Relaxed structures from a DFT study of randomly placed interstitial B atoms in Ti (P63/mmc); 12.0 per 100 lattice sites

They can include metastable forms, forms that only their symmetry keeps from distorting, and reference structures, such as a clean host or a free molecule. Many lattices were held, and may come from another functional. Learned potentials proposed many of the starting structures, and made any amorphous part.

A periodic cell (23 B and 192 Ti atoms), relaxed in PBEsol with the lattice free:
215
Lattice="11.5654 -0.0552 9.5281 -5.832 -10.0314 9.6503 5.9021 -10.0428 -9.6196" pbc="T T T"
Ti 7.073 -9.146 -6.603
Ti 5.816 -11.782 -5.954
Ti 4.354 -9.209 -6.041
B 8.394 -9.55 -4.94
Ti 6.24 -8.36 -4.156
Ti 3.166 -13.264 -4.013
Ti 4.4 -10.932 -3.709
Ti 10.041 -10.67 -3.651
Ti 4.498 -5.972 -3.708
Ti 7.232 -10.882 -3.592
Ti 6.057 -13.471 -3.515
Ti 3.365 -8.512 -3.395
Ti 9.004 -8.074 -3.445
B 5.515 -9.516 -2.418
B 2.471 -14.511 -2.276
Ti 2.617 -12.078 -1.741
Ti 1.576 -9.404 -1.454
Ti 5.634 -7.155 -1.497
Ti 11.577 -11.732 -1.444
Ti 13.124 -9.239 -1.386
Ti 5.91 -11.631 -1.32
Ti 8.741 -11.572 -1.286
Ti 7.433 -9.159 -1.347
Ti 10.324 -9.175 -1.262
Ti 2.896 -6.747 -1.299
Ti 4.219 -4.288 -1.316
Ti 4.399 -14.185 -1.158
Ti 8.785 -6.56 -1.224
Ti 1.308 -4.275 -1.217
Ti 2.819 -16.615 -1.089
Ti 7.724 -14.132 -0.998
Ti 1.037 -14.11 -0.572
Ti 4.204 -9.693 -0.628
B 14.991 -9.749 -0.233
B 10.005 -12.9 -0.095
B 4.089 -12.096 -0.071
Ti -0.065 -8.999 0.728
Ti 5.889 -13.477 0.84
Ti 12.004 -13.165 0.828
Ti 2.046 -11.027 0.814
Ti -0.282 -18.28 0.917
Ti 13.193 -10.727 0.948
Ti 10.338 -10.926 1.041
Ti 8.872 -8.569 0.996
Ti 7.175 -5.978 1.014
Ti 10.305 -5.888 1.013
Ti 5.615 -3.587 1.043
Ti 16.228 -11.006 1.125
Ti 7.39 -10.921 1.113
Ti 6.067 -8.424 1.058
Ti 2.632 -8.347 1.075
Ti 11.671 -8.342 1.085
Ti 4.396 -6.141 1.105
Ti 3.107 -18.446 1.233
Ti 1.449 -5.866 1.169
Ti 2.923 -3.589 1.241
Ti 4.397 -15.993 1.319
Ti 7.23 -15.853 1.268
Ti 3.009 -13.554 1.31
Ti 14.5 -8.308 1.339
Ti 0.144 -3.43 1.334
Ti 1.536 -1.045 1.31
Ti 1.481 -16.008 1.398
Ti 8.934 -13.401 1.718
Ti 4.76 -11.2 1.795
Ti 0.386 -13.121 1.969
B 0.734 -7.662 2.313
B 11.279 -14.381 2.442
B 6.724 -12.507 2.602
Ti 8.784 -6.852 2.991
Ti 13.36 -14.157 3.239
Ti 4.402 -8.912 3.166
Ti -1.319 -8.827 3.248
Ti 4.728 -14.002 3.306
Ti 14.429 -11.605 3.326
Ti 11.533 -12.012 3.397
Ti 1.533 -9.421 3.449
Ti 7.212 -9.197 3.391
Ti 11.601 -6.849 3.443
Ti 7.216 -4.186 3.391
Ti 10.061 -4.167 3.388
Ti -0.024 -16.596 3.472
Ti 10.259 -9.418 3.455
Ti 13.03 -9.177 3.503
Ti 2.903 -6.778 3.466
Ti 14.579 -6.682 3.51
Ti 4.35 -4.239 3.521
Ti 4.443 -19.252 3.552
Ti 8.725 -16.749 3.573
Ti -1.455 -14.221 3.615
Ti 2.773 -11.831 3.62
Ti 6.052 -6.646 3.591
Ti 2.898 -1.59 3.625
Ti 2.896 -16.956 3.695
Ti 5.883 -16.761 3.692
Ti 7.293 -14.287 3.826
Ti 8.542 -11.651 3.773
Ti -1.266 -4.418 3.83
Ti 1.629 -4.128 3.762
Ti 5.67 -1.675 3.847
Ti 1.971 -14.334 3.978
Ti -0.328 -11.359 4.125
Ti 0.408 -6.533 4.131
Ti 10.047 -14.185 4.257
Ti 5.673 -11.407 4.304
B -1.594 -7.007 4.569
B 8.631 -5.453 4.603
B 3.43 -9.992 4.785
B -2.301 -10.039 4.869
B 4.079 -12.907 5.072
Ti 8.81 -8.085 5.363
Ti 13.067 -10.964 5.622
Ti 8.691 -3.419 5.741
Ti -0.159 -8.619 5.829
Ti 5.584 -8.485 5.813
Ti 4.364 -5.99 5.813
Ti 10.487 -5.679 5.775
Ti 5.882 -3.476 5.846
Ti 8.629 -18.469 5.879
Ti 5.871 -18.442 5.941
Ti 12.976 -15.986 5.881
Ti 4.362 -15.591 5.873
Ti -2.853 -13.681 5.878
Ti 0.033 -13.496 5.887
Ti 10.295 -11.13 5.869
Ti 11.689 -8.483 5.862
Ti 13.182 -6.137 5.851
Ti 11.725 -3.186 5.88
Ti 7.253 -0.841 5.877
Ti 10.116 -16.218 5.963
Ti 1.622 -10.99 5.981
Ti 2.704 -8.27 6.022
Ti -2.814 -8.228 6.012
Ti 3.047 -3.186 5.988
Ti 1.474 -15.935 6.125
Ti 7.426 -15.87 6.12
Ti 7.198 -5.969 6.141
Ti 12.027 -13.463 6.181
Ti 5.915 -13.403 6.23
Ti 8.504 -13.137 6.205
Ti 7.456 -10.477 6.288
Ti -1.619 -5.673 6.302
Ti 1.685 -5.664 6.284
Ti 4.378 -10.981 6.47
Ti 2.728 -13.492 6.649
Ti -1.671 -11.253 6.55
B 10.122 -7.411 6.963
B 7.522 -8.07 7.138
B -3.928 -12.416 7.279
B 0.081 -10.214 7.267
Ti 10.554 -19.148 7.822
Ti 10.024 -14.323 7.982
Ti 9.708 -9.285 7.97
Ti 4.527 -4.39 8.044
Ti 10.12 -4.034 7.967
Ti 7.282 -4.149 8.181
Ti 8.63 -1.638 8.206
Ti 5.796 -16.754 8.255
Ti 11.566 -16.605 8.325
Ti 11.485 -11.624 8.407
Ti 5.857 -6.893 8.354
Ti 11.689 -6.923 8.355
Ti 2.968 -6.711 8.409
Ti 11.688 -1.699 8.378
Ti 8.787 -16.959 8.506
Ti 1.123 -14.506 8.458
Ti 4.483 -14.257 8.506
Ti 1.455 -9.018 8.452
Ti -0.041 -6.611 8.456
Ti 8.82 -6.584 8.548
Ti 7.289 -14.364 8.55
Ti 0.208 -11.883 8.641
Ti 5.93 -11.873 8.597
Ti 8.735 -11.794 8.634
Ti 2.967 -11.601 8.618
Ti -1.367 -9.197 8.586
Ti 4.255 -9.173 8.576
Ti 6.983 -9.402 8.792
Ti -4.239 -9.312 8.785
Ti -2.742 -11.794 8.955
B 11.023 -5.211 9.587
B 10.497 -13.103 9.779
Ti 8.981 -3.883 10.334
Ti 10.238 -15.546 10.552
Ti 2.69 -13.438 10.607
Ti 8.664 -8.5 10.609
Ti 4.245 -5.615 10.579
Ti 1.576 -10.609 10.706
Ti 6.998 -5.769 10.701
Ti 7.267 -15.947 10.806
Ti 4.426 -10.869 10.85
Ti 0.034 -8.247 10.84
Ti 2.885 -8.187 10.836
Ti 8.578 -13.455 10.894
Ti 5.734 -13.4 10.892
Ti 7.191 -11.075 10.95
Ti 9.949 -11.095 11.014
Ti -1.2 -10.936 11.042
Ti 5.684 -8.199 10.973
Ti 10.324 -6.441 11.273
B 1.1 -12.355 11.851
B 9.926 -2.843 11.961
Ti 8.195 -6.794 12.921
Ti 7.408 -9.363 13.048
Ti 2.834 -11.759 13.145
Ti 4.127 -9.288 13.102
Ti 5.561 -6.36 13.067
Ti 7.09 -14.396 13.221
Ti 1.351 -9.21 13.156
Ti 8.535 -11.895 13.294
Ti 5.747 -11.632 13.27
Ti 5.766 -8.359 14.969
Ti 4.265 -10.959 15.515
Ti 7.201 -10.579 15.678
B 6.936 -7.917 16.723

A periodic cell (23 B and 192 Ti atoms), relaxed in PBEsol with the lattice free:
215
Lattice="-8.7347 9.9376 -4.7698 -2.7922 5.1467 14.4702 11.6131 10.0011 0.2018" pbc="T T T"
Ti -7.284 8.978 -3.438
Ti -4.395 8.97 -3.448
Ti 2.748 16.39 -3.274
Ti 1.309 19.191 -3.3
Ti -5.711 11.382 -3.203
Ti -0.029 16.671 -3.249
Ti -1.955 13.936 -2.782
B -3.927 12.568 -2.245
Ti -1.902 10.968 -1.517
Ti -2.678 3.676 -1.446
Ti 2.621 13.304 -1.416
Ti -4.441 5.846 -1.24
Ti 1.304 10.807 -1.238
Ti 6.115 13.245 -1.203
Ti -1.448 6.072 -1.06
Ti -3.045 8.332 -1.135
Ti 0.205 8.442 -1.07
Ti -5.863 13.136 -1.096
Ti -5.957 8.141 -1.037
Ti -7.365 10.711 -1.043
Ti 4.144 11.029 -1.035
Ti 4.191 15.655 -0.996
Ti 2.758 18.197 -1.017
Ti 1.139 15.755 -0.917
Ti -1.758 16.151 -0.871
Ti -0.085 18.465 -0.933
Ti 7.006 10.633 -0.817
Ti -4.569 10.66 -0.847
Ti -0.151 13.051 -0.799
Ti -2.86 13.368 -0.439
B 2.557 9.439 -0.011
B 1.881 2.511 0.107
B -0.497 10.501 0.074
B -1.979 18.256 0.324
Ti 2.78 7.004 0.715
Ti 4.137 4.007 0.83
Ti 8.947 11.79 0.786
Ti 4.537 9.221 0.937
Ti 4.373 13.425 0.878
Ti -3 6.621 1.145
Ti 7.348 14.043 1.137
Ti 1.665 14.064 1.149
Ti -1.403 4.252 1.228
Ti 1.46 4.336 1.189
Ti -0.055 6.725 1.217
Ti -1.724 8.99 1.189
Ti -7.362 9.309 1.187
Ti -2.861 11.34 1.197
Ti 2.468 11.489 1.175
Ti -4.435 14.254 1.181
Ti 0.116 1.608 1.326
Ti 5.595 6.59 1.293
Ti -8.772 11.756 1.358
Ti -5.813 11.794 1.411
Ti -1.151 14.551 1.422
Ti 2.964 16.759 1.39
Ti -0.228 16.981 1.399
Ti -4.684 8.852 1.518
Ti 7.201 8.986 1.515
Ti 0.909 9.34 1.459
Ti 5.629 16.106 1.462
Ti 1.501 19.181 1.481
Ti -3.145 16.719 1.599
Ti 6.287 11.548 1.718
Ti -0.214 11.984 1.709
Ti -1.245 19.442 2.081
B -5.567 15.703 2.341
B 3.578 14.828 2.396
B -7.366 12.918 2.605
B 8.353 10.6 2.662
B 4.703 17.643 2.677
Ti 2.629 8.288 3.044
Ti 4.278 5.474 3.237
Ti 4.136 10.783 3.249
Ti -2.804 13.262 3.206
Ti 8.509 12.942 3.264
Ti 1.442 15.684 3.344
Ti -4.18 5.807 3.395
Ti 1.478 5.789 3.361
Ti 5.194 8.296 3.517
Ti 5.673 13.606 3.504
Ti 0.088 3.293 3.588
Ti -0.267 8.236 3.645
Ti -2.952 8.402 3.654
Ti -1.45 10.739 3.683
Ti -4.313 10.839 3.733
Ti 2.86 13.165 3.733
Ti -1.508 5.391 3.844
Ti 1.388 10.808 3.803
Ti -7.1 10.994 3.775
Ti -5.593 13.57 3.765
Ti -1.388 15.992 3.848
Ti 0.357 18.269 3.949
Ti 3.065 18.565 3.899
Ti 10.187 10.902 4.006
Ti -0.153 13.448 3.969
Ti -2.802 18.378 3.964
Ti -5.609 8.149 4.14
Ti 4.109 16.015 4.149
Ti 1.436 20.789 4.053
Ti -8.771 13.388 4.164
Ti -4.386 16.078 4.15
Ti 6.862 10.745 4.347
B 3.098 9.493 4.778
B -1.722 3.103 4.873
B 4.794 12.052 4.904
B -2.798 14.574 4.932
B 5.936 15.278 5.078
B 1.972 16.963 5.065
Ti 3.065 7.065 5.322
Ti 0.284 6.732 5.681
Ti 7.795 14.136 5.703
Ti 1.651 4.462 5.84
Ti -4.583 18.822 5.791
Ti -2.68 6.811 5.895
Ti -2.787 11.995 5.857
Ti 1.697 14.49 5.905
Ti 4.93 9.573 5.986
Ti -1.432 9.252 6.079
Ti 1.311 9.273 6.08
Ti 2.935 11.576 6.096
Ti 4.436 14.034 6.148
Ti -4.186 9.381 6.185
Ti -8.641 11.558 6.204
Ti -5.816 11.775 6.202
Ti 0.147 11.771 6.153
Ti -7.197 14.194 6.215
Ti -2.767 16.515 6.22
Ti -1.138 19.175 6.15
Ti 0.086 16.729 6.302
Ti 1.627 19.023 6.348
Ti -4.384 14.127 6.384
Ti -1.208 14.224 6.404
Ti -10.343 14.255 6.391
Ti 4.5 19.275 6.356
Ti -1.154 4.518 6.54
Ti 8.838 11.72 6.5
Ti 0.214 21.671 6.46
Ti -5.797 16.5 6.561
Ti 3.492 16.693 6.643
Ti 6.099 11.941 6.673
Ti 6.348 16.561 6.804
B -0.992 7.294 7.291
B -3.335 5.267 7.396
Ti 3.101 8.321 7.842
Ti -2.706 18.442 8.129
Ti 1.255 5.955 8.245
Ti 6.252 13.99 8.235
Ti -1.401 11.007 8.323
Ti -2.762 8.323 8.398
Ti -4.223 11.096 8.417
Ti 0.27 13.416 8.414
Ti -5.747 18.526 8.353
Ti -5.845 8.47 8.458
Ti 1.685 10.979 8.519
Ti -2.777 13.426 8.521
Ti 3.285 13.443 8.533
Ti 1.591 15.988 8.494
Ti 0.191 8.578 8.603
Ti -7.157 10.964 8.567
Ti -8.67 13.332 8.583
Ti -5.796 13.572 8.637
Ti -4.053 15.939 8.616
Ti -1.275 15.968 8.622
Ti 4.431 10.916 8.654
Ti -7.499 15.903 8.659
Ti 2.959 18.478 8.699
Ti -1.366 20.851 8.736
Ti 8.863 13.377 8.807
Ti 0.098 18.472 8.761
Ti 1.565 20.867 8.798
Ti -1.538 5.887 8.861
Ti 0.044 23.286 8.9
Ti 4.556 15.997 9.013
Ti 7.221 11.29 9.165
Ti -4.104 20.482 9.242
Ti 7.295 16.139 9.461
B 2.037 7.534 9.595
B 5.228 12.663 9.813
B -4.052 18.133 9.816
Ti -4.427 9.239 10.495
Ti 1.602 14.227 10.534
Ti -5.728 16.627 10.536
Ti -1.419 9.386 10.697
Ti 0.068 11.688 10.68
Ti 1.593 9.378 10.762
Ti -2.818 11.744 10.825
Ti -1.368 14.202 10.831
Ti -1.901 19.207 10.83
Ti 0.168 6.69 10.852
Ti -5.728 11.718 10.888
Ti 3.032 11.881 10.881
Ti 0.08 16.613 10.904
Ti 7.186 13.766 11.011
Ti -4.214 14.152 10.959
Ti -2.818 16.693 10.976
Ti 4.367 19.273 10.987
Ti 2.915 16.705 11.112
Ti 1.535 19.214 11.114
Ti -2.731 7.096 11.15
Ti 4.554 14.35 11.175
Ti 2.885 21.709 11.168
Ti 5.619 11.263 11.494
Ti 5.661 16.881 11.501
B -3.107 9.844 12.068
B 2.644 14.765 12.347
Ti 0.453 13.41 12.78
Ti 0.105 8.469 12.885
Ti -1.387 10.976 13.127
Ti 1.507 10.907 13.18
Ti 7.469 15.674 13.268
Ti -1.44 5.839 13.431
Ti 3.288 13.044 13.482
Ti -2.824 8.299 13.565
Ti 5.945 13.421 13.575

A periodic cell (23 B and 192 Ti atoms), relaxed in PBEsol with the lattice free:
215
Lattice="1.4318 -2.426 14.2838 -13.1032 -7.5627 -0.0284 7.2677 -12.6018 -4.8573" pbc="T T T"
Ti -3.061 -18.088 -3.56
Ti 1.728 -15.695 -3.565
Ti 4.455 -10.796 -3.566
Ti -7.115 -16.119 -3.425
Ti 3.358 -13.442 -3.414
Ti 0.349 -13.196 -3.264
Ti -5.895 -18.606 -3.188
Ti -4.481 -15.385 -3.233
B 0.275 -10.599 -2.486
B -0.155 -15.442 -2.43
B -4.697 -13.126 -2.248
Ti -2.25 -16.546 -1.686
Ti -6.868 -14.165 -1.561
Ti 5.229 -12.405 -1.556
Ti -4 -19.574 -1.517
B -7.195 -17.787 -1.521
Ti 2.501 -11.447 -1.455
Ti -1.505 -9.381 -1.451
Ti 4.092 -8.943 -1.518
Ti 1.116 -8.838 -1.422
Ti -5.178 -16.734 -1.269
Ti 2.647 -6.558 -1.262
Ti -1.43 -14.084 -1.161
Ti -3.034 -11.792 -1.182
Ti 1.513 -4.076 -1.171
Ti 1.441 -14.204 -1.127
Ti -8.666 -11.786 -1.12
Ti -5.843 -11.616 -1.123
Ti -4.381 -9.211 -1.142
Ti -0.263 -6.332 -0.816
Ti 0.204 -16.737 -0.686
Ti 4.162 -14.578 -0.651
Ti -0.075 -11.814 -0.726
Ti -7.181 -9.204 -0.732
Ti -4.002 -14.45 -0.581
B -2.518 -5.434 -0.091
B -5.879 -4.701 -0.122
Ti -5.88 -18.761 0.146
Ti -7.198 -16.14 0.581
Ti 2.96 -8.454 0.639
Ti -8.652 -13.777 0.727
Ti 4.495 -10.954 0.666
Ti -2.789 -7.947 0.704
Ti -1.19 -0.871 0.684
Ti -2.953 -18.238 0.822
Ti -1.822 -15.73 1.118
Ti 6.022 -13.371 1.149
Ti -5.908 -13.343 1.09
Ti 2.743 -13.062 1.066
Ti -1.652 -10.596 1.12
Ti -11.42 -8.641 1.091
Ti -4.4 -5.759 1.121
Ti 1.913 -15.789 1.159
Ti -4.401 -10.904 1.195
Ti 1.54 -10.57 1.186
Ti -0.031 -8.285 1.198
Ti 1.557 -5.897 1.24
Ti -2.832 -3.498 1.182
Ti 0.112 -13.655 1.317
Ti -2.646 -13.124 1.278
Ti -9.877 -11.168 1.332
Ti -8.657 -8.072 1.324
Ti 0.028 -3.305 1.258
Ti -7.242 -10.754 1.4
Ti -5.596 -8.33 1.46
Ti -7.284 -5.348 1.507
Ti -4.787 -16.305 1.617
Ti -1.28 -5.788 1.706
B -6.848 -17.898 2.008
B -7.741 -12.68 2.337
B -3.204 -9.389 2.3
B 1.881 -7.891 2.364
B -1.735 -2.015 2.427
Ti -4.791 -19.026 2.823
Ti 4.185 -9.35 2.916
Ti 0.096 -16.676 3.008
Ti 4.209 -14.354 3.024
Ti -1.701 -19.392 3.226
Ti -4.265 -14.076 3.297
Ti -0.077 -11.671 3.317
Ti -3.155 -6.992 3.331
Ti -2.936 -17.096 3.398
Ti -10.143 -9.369 3.438
Ti 2.915 -16.823 3.529
Ti -7.038 -14.42 3.453
Ti -1.477 -14.072 3.489
Ti 2.75 -11.789 3.482
Ti 3.249 -6.639 3.534
Ti 1.456 -4.146 3.549
Ti 1.418 -14.281 3.639
Ti 5.574 -11.963 3.571
Ti -5.921 -11.812 3.571
Ti -2.949 -11.473 3.559
Ti -1.388 -9.059 3.601
Ti -8.643 -6.598 3.643
Ti -4.168 -4.368 3.623
Ti -1.339 -3.974 3.64
Ti 0.102 -1.522 3.594
Ti -7.358 -9.185 3.688
Ti 0.387 -6.816 3.659
Ti -5.893 -6.691 3.661
Ti 7.472 -14.001 3.843
Ti 1.464 -9.402 3.809
Ti -6.373 -16.886 3.925
Ti -8.759 -11.731 3.936
Ti -4.657 -9.256 3.877
B -3.535 -19.867 4.549
B 5.518 -14.557 4.762
B 4.691 -8.148 4.763
Ti -1.256 -15.909 5.201
Ti -0.109 -18.38 5.327
Ti -4.26 -15.851 5.424
Ti -1.52 -6.139 5.412
Ti -5.525 -18.813 5.531
Ti 3.21 -13.391 5.64
Ti 4.401 -10.547 5.556
Ti 1.477 -16.07 5.785
Ti -2.856 -13.425 5.844
Ti 0.001 -13.385 5.797
Ti -1.431 -10.901 5.821
Ti -8.855 -8.431 5.832
Ti -5.832 -13.424 5.888
Ti 1.478 -11.036 5.907
Ti -11.57 -8.454 5.901
Ti -2.944 -8.473 5.92
Ti -4.483 -5.958 5.918
Ti 1.513 -5.754 5.946
Ti -2.869 -18.138 6.025
Ti 4.204 -15.946 6.015
Ti -8.616 -13.68 6.017
Ti -4.391 -10.987 5.951
Ti -10.265 -10.893 5.96
Ti -7.228 -10.846 6.011
Ti -0.052 -8.46 5.993
Ti 2.795 -8.28 6.029
Ti -7.322 -6.027 6.048
Ti 0 -3.231 5.984
Ti -5.945 -8.372 6.053
Ti -2.705 -3.855 6.148
Ti 5.802 -13.074 6.236
Ti -4.134 -21.107 6.323
Ti -6.932 -16.039 6.451
B -2.539 -15.522 6.877
B -0.547 -5.097 7.036
B -4.86 -17.302 7.094
Ti -0.373 -16.765 7.573
Ti -4.373 -14.481 7.868
Ti 1.55 -14.079 7.985
Ti 3.21 -11.706 7.982
Ti -2.689 -6.551 7.998
Ti -1.621 -19.309 8.084
Ti -0.039 -11.776 8.08
Ti -8.804 -11.813 8.208
Ti 5.925 -11.328 8.222
Ti -10.149 -9.188 8.226
Ti -4.384 -9.183 8.247
Ti -1.525 -9.247 8.236
Ti -7.377 -9.05 8.227
Ti 1.231 -4.184 8.231
Ti 4.461 -14.405 8.264
Ti -1.374 -14.234 8.264
Ti -3.014 -11.808 8.252
Ti -5.836 -11.578 8.254
Ti 1.387 -9.231 8.296
Ti 0.072 -6.784 8.283
Ti -5.669 -6.7 8.316
Ti -4.387 -19.189 8.373
Ti 7.221 -13.923 8.414
Ti 4.224 -9 8.385
Ti 2.87 -6.627 8.378
Ti -3.081 -16.844 8.543
Ti 2.524 -16.64 8.452
Ti -7.07 -14.055 8.605
Ti -1.51 -3.945 8.622
Ti -6.009 -16.689 8.849
B 0.347 -15.516 9.295
B -0.047 -19.974 9.395
B -4.667 -12.973 9.498
Ti 0.076 -17.871 10.012
Ti 3.182 -13.332 10.266
Ti 1.57 -11.142 10.255
Ti -10.401 -10.965 10.336
Ti -4.719 -15.245 10.443
Ti -1.303 -10.97 10.437
Ti 4.398 -10.75 10.444
Ti -0.01 -13.525 10.492
Ti -7.619 -10.723 10.461
Ti -3.066 -8.29 10.47
Ti -8.786 -8.151 10.501
Ti -4.211 -10.881 10.599
Ti -5.896 -8.48 10.576
Ti -0.124 -8.219 10.596
Ti -4.263 -5.822 10.613
Ti -1.472 -5.828 10.59
Ti 1.328 -5.763 10.645
Ti -1.464 -15.787 10.699
Ti -8.906 -13.392 10.723
Ti -2.828 -13.373 10.781
Ti -7.574 -15.82 10.873
Ti 2.558 -8.423 10.85
Ti -0.186 -3.153 11.013
Ti -6.132 -12.931 11.145
B -5.973 -10.358 11.846
B 0.518 -9.965 11.767
B -9.3 -9.913 11.89
Ti -1.559 -9.248 12.564
Ti -5.979 -6.579 12.697
Ti 1.853 -3.97 12.848
Ti -2.732 -6.734 12.878
Ti -8.451 -11.742 13.05
Ti 0.098 -6.298 13.013
Ti -7.459 -9.217 13.067
Ti -4.487 -9.103 13.073
Ti -1.674 -4.259 13.118
Ti -10.374 -9.117 13.619
